Relaxed structures from a DFT study of these cases:
- the reaction HCOOH → O2CH* + H* (by O-H scission) on bare Cu(111)
- the reaction HCOOH → CHO2* + H* (by C-H scission) on bare Cu(111)
- HCOOH adsorbed on bare Cu(111)

They can include metastable forms and reference structures, such as a clean host or a free molecule. Learned potentials proposed many of the starting structures, and made any amorphous part.

A slab (CCu64H2O2), relaxed in r2SCAN+rVV10 with the first 32 atoms held:
69
Lattice="10.07 0 0 -5.035 8.7209 0 0 0 22.5" pbc="T T F"
Cu 0 1.454 6
Cu 2.518 1.454 6
Cu 5.035 1.454 6
Cu 7.552 1.454 6
Cu -1.259 3.634 6
Cu 1.259 3.634 6
Cu 3.776 3.634 6
Cu 6.294 3.634 6
Cu -2.518 5.814 6
Cu 0 5.814 6
Cu 2.518 5.814 6
Cu 5.035 5.814 6
Cu -3.776 7.994 6
Cu -1.259 7.994 6
Cu 1.259 7.994 6
Cu 3.776 7.994 6
Cu 1.259 0.727 8.056
Cu 3.776 0.727 8.056
Cu 6.294 0.727 8.056
Cu 8.811 0.727 8.056
Cu 0 2.907 8.056
Cu 2.518 2.907 8.056
Cu 5.035 2.907 8.056
Cu 7.552 2.907 8.056
Cu -1.259 5.087 8.056
Cu 1.259 5.087 8.056
Cu 3.776 5.087 8.056
Cu 6.294 5.087 8.056
Cu -2.518 7.267 8.056
Cu 0 7.267 8.056
Cu 2.518 7.267 8.056
Cu 5.035 7.267 8.056
Cu 2.51 0.004 10.098
Cu 5.024 0.005 10.091
Cu 7.544 0.007 10.088
Cu 10.065 0.005 10.091
Cu 1.252 2.183 10.095
Cu 3.768 2.183 10.096
Cu 6.286 2.184 10.101
Cu 8.803 2.184 10.101
Cu -0.009 4.365 10.098
Cu 2.51 4.38 10.131
Cu 5.028 4.365 10.098
Cu 7.545 4.365 10.1
Cu -1.267 6.547 10.094
Cu 1.264 6.537 10.126
Cu 3.755 6.536 10.125
Cu 6.287 6.547 10.094
Cu -0.01 1.457 12.141
Cu 2.508 1.456 12.133
Cu 5.025 1.457 12.14
Cu 7.543 1.457 12.144
Cu -1.274 3.636 12.138
Cu 1.233 3.621 12.12
Cu 3.783 3.621 12.121
Cu 6.289 3.636 12.138
Cu -2.527 5.821 12.139
Cu -0.031 5.819 12.123
Cu 5.046 5.819 12.122
Cu -3.786 8.001 12.133
Cu -1.269 8.001 12.134
Cu 1.244 8.022 12.114
Cu 3.771 8.021 12.112
Cu 2.507 5.832 12.262
H 2.518 7.944 14.206
O 2.513 5.567 14.361
O 2.523 7.681 15.166
C 2.522 6.377 15.273
H 2.529 6.058 16.322

A slab (CCu64H2O2), relaxed in r2SCAN+rVV10 with the first 32 atoms held:
69
Lattice="10.07 0 0 -5.035 8.7209 0 0 0 22.5" pbc="T T F"
Cu 0 1.454 6
Cu 2.518 1.454 6
Cu 5.035 1.454 6
Cu 7.552 1.454 6
Cu -1.259 3.634 6
Cu 1.259 3.634 6
Cu 3.776 3.634 6
Cu 6.294 3.634 6
Cu -2.518 5.814 6
Cu 0 5.814 6
Cu 2.518 5.814 6
Cu 5.035 5.814 6
Cu -3.776 7.994 6
Cu -1.259 7.994 6
Cu 1.259 7.994 6
Cu 3.776 7.994 6
Cu 1.259 0.727 8.056
Cu 3.776 0.727 8.056
Cu 6.294 0.727 8.056
Cu 8.811 0.727 8.056
Cu 0 2.907 8.056
Cu 2.518 2.907 8.056
Cu 5.035 2.907 8.056
Cu 7.552 2.907 8.056
Cu -1.259 5.087 8.056
Cu 1.259 5.087 8.056
Cu 3.776 5.087 8.056
Cu 6.294 5.087 8.056
Cu -2.518 7.267 8.056
Cu 0 7.267 8.056
Cu 2.518 7.267 8.056
Cu 5.035 7.267 8.056
Cu 2.511 0.02 10.125
Cu 5.028 0.004 10.098
Cu 7.545 0.005 10.1
Cu 10.06 0.003 10.087
Cu 1.265 2.178 10.126
Cu 3.755 2.177 10.131
Cu 6.287 2.186 10.095
Cu 8.801 2.187 10.091
Cu -0.01 4.364 10.094
Cu 2.509 4.366 10.098
Cu 5.029 4.365 10.095
Cu 7.545 4.365 10.098
Cu -1.268 6.543 10.094
Cu 1.25 6.545 10.099
Cu 3.769 6.546 10.101
Cu 6.287 6.542 10.091
Cu -0.032 1.452 12.113
Cu 5.049 1.454 12.12
Cu 7.544 1.46 12.139
Cu -1.27 3.639 12.133
Cu 6.287 3.641 12.133
Cu 1.238 3.658 12.122
Cu 3.774 3.662 12.12
Cu -2.528 5.819 12.133
Cu -0.011 5.819 12.138
Cu 2.508 5.825 12.137
Cu 5.027 5.821 12.141
Cu -3.803 7.985 12.112
Cu -1.258 7.982 12.121
Cu 1.254 7.997 12.137
Cu 3.768 8.001 12.144
Cu 2.496 1.454 12.262
H 0.667 0.385 14.201
O 2.723 1.58 14.359
O 0.895 0.516 15.162
C 2.024 1.17 15.271
H 2.301 1.326 16.319

A slab (CCu64H2O2), relaxed in r2SCAN+rVV10 with the first 32 atoms held:
69
Lattice="10.07 0 0 -5.035 8.7209 0 0 0 22.5" pbc="T T F"
Cu 0 1.454 6
Cu 2.518 1.454 6
Cu 5.035 1.454 6
Cu 7.552 1.454 6
Cu -1.259 3.634 6
Cu 1.259 3.634 6
Cu 3.776 3.634 6
Cu 6.294 3.634 6
Cu -2.518 5.814 6
Cu 0 5.814 6
Cu 2.518 5.814 6
Cu 5.035 5.814 6
Cu -3.776 7.994 6
Cu -1.259 7.994 6
Cu 1.259 7.994 6
Cu 3.776 7.994 6
Cu 1.259 0.727 8.056
Cu 3.776 0.727 8.056
Cu 6.294 0.727 8.056
Cu 8.811 0.727 8.056
Cu 0 2.907 8.056
Cu 2.518 2.907 8.056
Cu 5.035 2.907 8.056
Cu 7.552 2.907 8.056
Cu -1.259 5.087 8.056
Cu 1.259 5.087 8.056
Cu 3.776 5.087 8.056
Cu 6.294 5.087 8.056
Cu -2.518 7.267 8.056
Cu 0 7.267 8.056
Cu 2.518 7.267 8.056
Cu 5.035 7.267 8.056
Cu 2.51 0.004 10.101
Cu 5.026 0.004 10.101
Cu 7.545 0.003 10.095
Cu 10.061 0.003 10.095
Cu -1.267 2.2 10.13
Cu 1.252 2.185 10.098
Cu 3.768 2.185 10.1
Cu 6.285 2.185 10.097
Cu -2.514 4.357 10.125
Cu -0.022 4.356 10.126
Cu 2.51 4.367 10.094
Cu 5.026 4.367 10.094
Cu -1.267 6.548 10.087
Cu 1.254 6.546 10.091
Cu 3.768 6.545 10.097
Cu 6.283 6.546 10.091
Cu 0.006 1.442 12.12
Cu 7.526 1.441 12.119
Cu 2.513 1.456 12.138
Cu 5.02 1.456 12.138
Cu 1.269 3.64 12.122
Cu 3.766 3.641 12.139
Cu 6.261 3.639 12.122
Cu -2.532 5.842 12.113
Cu -0.005 5.84 12.114
Cu 2.509 5.822 12.132
Cu 5.025 5.821 12.133
Cu -3.786 7.998 12.14
Cu -1.268 7.997 12.144
Cu 1.249 7.997 12.141
Cu 3.767 7.997 12.132
Cu -1.271 3.651 12.261
H -1.286 5.752 14.207
O -1.293 3.374 14.357
O -1.289 5.486 15.167
C -1.291 4.182 15.271
H -1.293 3.861 16.319

A slab (CCu64H2O2), relaxed in r2SCAN+rVV10 with the first 32 atoms held:
69
Lattice="10.07 0 0 -5.035 8.7209 0 0 0 22.5" pbc="T T F"
Cu 0 1.454 6
Cu 2.518 1.454 6
Cu 5.035 1.454 6
Cu 7.552 1.454 6
Cu -1.259 3.634 6
Cu 1.259 3.634 6
Cu 3.776 3.634 6
Cu 6.294 3.634 6
Cu -2.518 5.814 6
Cu 0 5.814 6
Cu 2.518 5.814 6
Cu 5.035 5.814 6
Cu -3.776 7.994 6
Cu -1.259 7.994 6
Cu 1.259 7.994 6
Cu 3.776 7.994 6
Cu 1.259 0.727 8.056
Cu 3.776 0.727 8.056
Cu 6.294 0.727 8.056
Cu 8.811 0.727 8.056
Cu 0 2.907 8.056
Cu 2.518 2.907 8.056
Cu 5.035 2.907 8.056
Cu 7.552 2.907 8.056
Cu -1.259 5.087 8.056
Cu 1.259 5.087 8.056
Cu 3.776 5.087 8.056
Cu 6.294 5.087 8.056
Cu -2.518 7.267 8.056
Cu 0 7.267 8.056
Cu 2.518 7.267 8.056
Cu 5.035 7.267 8.056
Cu 2.509 0.005 10.098
Cu 5.025 0.003 10.094
Cu 7.543 0.005 10.097
Cu 10.065 0.006 10.096
Cu 1.252 2.181 10.092
Cu 3.768 2.182 10.095
Cu 6.285 2.185 10.099
Cu 8.803 2.187 10.101
Cu -0.011 4.364 10.089
Cu 2.511 4.38 10.125
Cu 5.027 4.364 10.098
Cu 7.546 4.365 10.101
Cu -1.268 6.547 10.09
Cu 1.264 6.538 10.125
Cu 3.756 6.538 10.129
Cu 6.287 6.548 10.095
Cu -0.008 1.461 12.141
Cu 2.507 1.46 12.134
Cu 5.024 1.458 12.139
Cu 7.543 1.466 12.137
Cu -1.267 3.64 12.144
Cu 1.231 3.624 12.113
Cu 3.777 3.621 12.12
Cu 6.29 3.635 12.137
Cu -2.525 5.821 12.141
Cu -0.031 5.814 12.113
Cu 5.051 5.816 12.12
Cu -3.783 8.002 12.133
Cu -1.27 8 12.135
Cu 1.237 8.019 12.123
Cu 3.774 8.024 12.119
Cu 2.497 5.814 12.256
H 0.653 4.768 14.191
O 2.744 5.899 14.358
O 0.891 4.874 15.153
C 2.037 5.495 15.267
H 2.323 5.627 16.316

A slab (CCu64H2O2), relaxed in r2SCAN+rVV10 with the first 32 atoms held:
69
Lattice="10.07 0 0 -5.035 8.7209 0 0 0 22.5" pbc="T T F"
Cu 0 1.454 6
Cu 2.518 1.454 6
Cu 5.035 1.454 6
Cu 7.552 1.454 6
Cu -1.259 3.634 6
Cu 1.259 3.634 6
Cu 3.776 3.634 6
Cu 6.294 3.634 6
Cu -2.518 5.814 6
Cu 0 5.814 6
Cu 2.518 5.814 6
Cu 5.035 5.814 6
Cu -3.776 7.994 6
Cu -1.259 7.994 6
Cu 1.259 7.994 6
Cu 3.776 7.994 6
Cu 1.259 0.727 8.056
Cu 3.776 0.727 8.056
Cu 6.294 0.727 8.056
Cu 8.811 0.727 8.056
Cu 0 2.907 8.056
Cu 2.518 2.907 8.056
Cu 5.035 2.907 8.056
Cu 7.552 2.907 8.056
Cu -1.259 5.087 8.056
Cu 1.259 5.087 8.056
Cu 3.776 5.087 8.056
Cu 6.294 5.087 8.056
Cu -2.518 7.267 8.056
Cu 0 7.267 8.056
Cu 2.518 7.267 8.056
Cu 5.035 7.267 8.056
Cu 7.546 0.007 10.094
Cu 10.062 0.007 10.094
Cu 1.248 2.185 10.091
Cu 3.768 2.187 10.087
Cu 6.289 2.185 10.091
Cu 8.803 2.184 10.098
Cu -0.009 4.363 10.095
Cu 2.51 4.364 10.101
Cu 5.027 4.364 10.101
Cu 7.545 4.363 10.095
Cu 1.252 6.545 10.098
Cu 3.768 6.546 10.1
Cu 6.285 6.545 10.098
Cu -1.267 6.56 10.131
Cu -2.513 8.717 10.126
Cu -0.021 8.717 10.125
Cu -0.01 1.46 12.134
Cu 2.503 1.482 12.114
Cu 5.03 1.481 12.112
Cu 7.543 1.46 12.134
Cu -1.269 3.636 12.133
Cu 1.249 3.637 12.14
Cu 3.766 3.637 12.144
Cu 6.284 3.638 12.141
Cu -2.543 5.802 12.121
Cu 0.006 5.801 12.12
Cu 2.513 5.816 12.137
Cu 5.02 5.816 12.137
Cu -3.807 7.999 12.123
Cu 1.271 7.999 12.121
Cu 3.767 8.001 12.138
Cu -1.269 8.012 12.262
H 3.768 1.41 14.201
O -1.251 7.753 14.358
O 3.777 1.147 15.162
C -1.248 8.564 15.27
H -1.236 8.245 16.318

A slab (CCu64H2O2), relaxed in r2SCAN+rVV10 with the first 32 atoms held:
69
Lattice="10.07 0 0 -5.035 8.7209 0 0 0 22.5" pbc="T T F"
Cu 0 1.454 6
Cu 2.518 1.454 6
Cu 5.035 1.454 6
Cu 7.552 1.454 6
Cu -1.259 3.634 6
Cu 1.259 3.634 6
Cu 3.776 3.634 6
Cu 6.294 3.634 6
Cu -2.518 5.814 6
Cu 0 5.814 6
Cu 2.518 5.814 6
Cu 5.035 5.814 6
Cu -3.776 7.994 6
Cu -1.259 7.994 6
Cu 1.259 7.994 6
Cu 3.776 7.994 6
Cu 1.259 0.727 8.056
Cu 3.776 0.727 8.056
Cu 6.294 0.727 8.056
Cu 8.811 0.727 8.056
Cu 0 2.907 8.056
Cu 2.518 2.907 8.056
Cu 5.035 2.907 8.056
Cu 7.552 2.907 8.056
Cu -1.259 5.087 8.056
Cu 1.259 5.087 8.056
Cu 3.776 5.087 8.056
Cu 6.294 5.087 8.056
Cu -2.518 7.267 8.056
Cu 0 7.267 8.056
Cu 2.518 7.267 8.056
Cu 5.035 7.267 8.056
Cu 2.51 0.007 10.087
Cu 5.03 0.005 10.091
Cu 7.545 0.004 10.097
Cu 10.059 0.005 10.091
Cu 1.252 2.184 10.101
Cu 3.768 2.184 10.101
Cu 6.287 2.183 10.095
Cu 8.803 2.184 10.095
Cu -2.526 4.38 10.131
Cu -0.007 4.365 10.098
Cu 2.51 4.365 10.1
Cu 5.026 4.365 10.097
Cu -3.772 6.537 10.125
Cu -1.28 6.536 10.126
Cu 1.251 6.547 10.094
Cu 3.767 6.548 10.094
Cu -0.01 1.457 12.14
Cu 2.508 1.456 12.144
Cu 5.025 1.456 12.141
Cu 7.543 1.457 12.133
Cu -1.252 3.622 12.121
Cu 1.255 3.636 12.137
Cu 3.762 3.636 12.138
Cu 6.267 3.62 12.119
Cu 0.01 5.82 12.122
Cu 2.507 5.821 12.138
Cu 5.002 5.819 12.121
Cu -3.791 8.023 12.114
Cu -1.265 8.02 12.114
Cu 1.25 8.002 12.131
Cu 3.767 8.001 12.133
Cu -2.53 5.831 12.262
H -2.509 7.949 14.204
O -2.573 5.571 14.359
O -2.536 7.685 15.164
C -2.571 6.381 15.272
H -2.601 6.063 16.319

A slab (CCu64H2O2), relaxed in r2SCAN+rVV10 with the first 32 atoms held:
69
Lattice="10.07 0 0 -5.035 8.7209 0 0 0 22.5" pbc="T T F"
Cu 0 1.454 6
Cu 2.518 1.454 6
Cu 5.035 1.454 6
Cu 7.552 1.454 6
Cu -1.259 3.634 6
Cu 1.259 3.634 6
Cu 3.776 3.634 6
Cu 6.294 3.634 6
Cu -2.518 5.814 6
Cu 0 5.814 6
Cu 2.518 5.814 6
Cu 5.035 5.814 6
Cu -3.776 7.994 6
Cu -1.259 7.994 6
Cu 1.259 7.994 6
Cu 3.776 7.994 6
Cu 1.259 0.727 8.056
Cu 3.776 0.727 8.056
Cu 6.294 0.727 8.056
Cu 8.811 0.727 8.056
Cu 0 2.907 8.056
Cu 2.518 2.907 8.056
Cu 5.035 2.907 8.056
Cu 7.552 2.907 8.056
Cu -1.259 5.087 8.056
Cu 1.259 5.087 8.056
Cu 3.776 5.087 8.056
Cu 6.294 5.087 8.056
Cu -2.518 7.267 8.056
Cu 0 7.267 8.056
Cu 2.518 7.267 8.056
Cu 5.035 7.267 8.056
Cu -0.009 0.023 10.111
Cu 2.509 0 10.094
Cu 5.032 0.002 10.089
Cu 7.547 0.002 10.088
Cu 1.253 2.183 10.087
Cu 3.772 2.187 10.094
Cu 6.288 2.206 10.124
Cu 8.8 2.185 10.085
Cu -0.01 4.367 10.085
Cu 2.493 4.356 10.112
Cu 5.046 4.358 10.115
Cu -3.769 6.532 10.115
Cu -1.284 6.532 10.124
Cu 1.254 6.544 10.088
Cu 3.774 6.542 10.085
Cu 7.551 4.361 10.165
Cu 5.015 1.438 12.119
Cu 7.544 1.423 12.106
Cu 2.522 1.451 12.119
Cu -1.224 3.613 12.145
Cu 3.744 3.634 12.113
Cu 0.022 5.836 12.106
Cu 2.51 5.82 12.129
Cu 4.997 5.836 12.105
Cu -3.792 8.021 12.113
Cu -1.256 8.019 12.119
Cu 1.255 7.996 12.127
Cu 3.767 7.997 12.129
Cu -0.002 1.455 12.186
Cu 1.256 3.635 12.186
Cu 6.27 3.616 12.228
Cu -2.515 5.843 12.228
H -0.003 2.907 13.133
O 6.405 3.721 14.195
O -2.536 5.672 14.195
C 6.984 4.688 14.752
H 7.01 4.673 15.852
